Relaxed surfaces of ZnMg3O4 (Pmma)

Miller indices refer to the conventional cell with roughly a = 4.2 Å, b = 4.2 Å, c = 8.4 Å. A slab's termination, or an adsorbate's site, needn't be the most stable one. Unless it was free, the lattice is the bulk crystal's, which may come from another functional.

A (001) slab (6 Mg, 8 O and 2 Zn atoms), relaxed in r2SCAN:
16
Lattice="4.2195 0 0 0 4.2209 0 0 0 20.6686" pbc="T T F"
Zn 0 1.055 7.196
O 2.11 1.055 7.159
O 0 3.166 7.155
Mg 2.11 3.166 7.184
O 0 1.055 9.311
Mg 2.11 1.055 9.278
Mg 0 3.166 9.266
O 2.11 3.166 9.275
Mg 0 1.055 11.403
O 2.11 1.055 11.393
O 0 3.166 11.357
Mg 2.11 3.166 11.391
O 0 1.055 13.513
Mg 2.11 1.055 13.484
Zn 0 3.166 13.473
O 2.11 3.166 13.509

A (001) slab with H added as an adsorbate (1 H, 12 Mg, 16 O and 4 Zn atoms, net moment 0.3 μB), relaxed in r2SCAN with the first 16 atoms held:
33
Lattice="4.2195 4.2209 0 -4.2195 4.2209 0 0 0 20.6686" pbc="T T F"
Zn 0 1.055 5.946
Mg -2.11 3.166 5.934
O 0 3.166 5.905
Mg 2.11 3.166 5.934
O -2.11 5.276 5.909
Zn 0 5.276 5.946
O 2.11 5.276 5.909
O 0 7.387 5.905
O -2.11 3.166 8.025
Mg 0 3.166 8.016
O 2.11 3.166 8.025
Mg -2.11 5.276 8.028
Mg 2.11 5.276 8.028
Mg 0 7.387 8.016
O 0 1.055 8.061
O 0 5.276 8.061
Mg -2.11 3.166 10.127
O 0.02 3.166 10.125
Mg 2.11 3.166 10.054
O -0.021 7.387 10.125
Mg 0 1.055 10.172
O 2.11 5.247 10.179
O -2.11 5.305 10.178
Mg 0 5.277 10.172
O -2.109 3.166 12.226
O 0 1.055 12.261
Zn -0.084 3.167 12.307
Mg -2.11 5.202 12.274
O 0 5.277 12.261
Mg 2.109 5.351 12.274
Zn 0.083 7.387 12.311
O 2.106 3.166 12.573
H 2.11 3.166 13.555

A (001) slab with H added as an adsorbate (1 H, 12 Mg, 16 O and 4 Zn atoms, net moment 1 μB), relaxed in r2SCAN with the first 16 atoms held:
33
Lattice="4.2195 4.2209 0 -4.2195 4.2209 0 0 0 20.6686" pbc="T T F"
Zn 0 1.055 5.946
Mg -2.11 3.166 5.934
O 0 3.166 5.905
Mg 2.11 3.166 5.934
O -2.11 5.276 5.909
Zn 0 5.276 5.946
O 2.11 5.276 5.909
O 0 7.387 5.905
O -2.11 3.166 8.025
Mg 0 3.166 8.016
O 2.11 3.166 8.025
Mg -2.11 5.276 8.028
Mg 2.11 5.276 8.028
Mg 0 7.387 8.016
O 0 1.055 8.061
O 0 5.276 8.061
Mg -2.101 3.166 10.136
Mg 2.1 3.166 10.136
O -2.11 5.276 10.139
O 2.109 5.276 10.139
O 0 7.387 10.09
Mg 0 1.047 10.153
O 0 3.166 10.15
Mg 0 5.285 10.153
O 0 0.948 12.244
O -2.051 3.166 12.238
O 2.051 3.166 12.237
Mg -2.11 5.277 12.231
Mg 2.109 5.277 12.231
O 0 5.386 12.244
Zn 0 7.387 12.219
Zn 0 3.165 12.306
H 0.002 3.17 13.974

A (001) slab with H added as an adsorbate (1 H, 12 Mg, 16 O and 4 Zn atoms, net moment 1 μB), relaxed in r2SCAN with the first 16 atoms held:
33
Lattice="4.2195 4.2209 0 -4.2195 4.2209 0 0 0 20.6686" pbc="T T F"
Zn 0 1.055 5.946
Mg -2.11 3.166 5.934
O 0 3.166 5.905
Mg 2.11 3.166 5.934
O -2.11 5.276 5.909
Zn 0 5.276 5.946
O 2.11 5.276 5.909
O 0 7.387 5.905
O -2.11 3.166 8.025
Mg 0 3.166 8.016
O 2.11 3.166 8.025
Mg -2.11 5.276 8.028
Mg 2.11 5.276 8.028
Mg 0 7.387 8.016
O 0 1.055 8.061
O 0 5.276 8.061
Mg -2.109 3.169 10.127
O -0.002 3.166 10.109
Mg 2.109 3.161 10.138
O -2.11 5.274 10.148
O 2.11 5.277 10.142
O 0.003 7.387 10.108
Mg 0.001 1.054 10.155
Mg -0.002 5.277 10.154
Zn 0.015 3.166 12.228
Mg 2.11 5.256 12.235
Zn -0.014 7.386 12.228
O -0.006 1.046 12.251
O -2.098 3.146 12.252
O 2.101 3.167 12.254
Mg -2.109 5.286 12.271
O 0.008 5.286 12.25
H -2.093 3.896 13.978
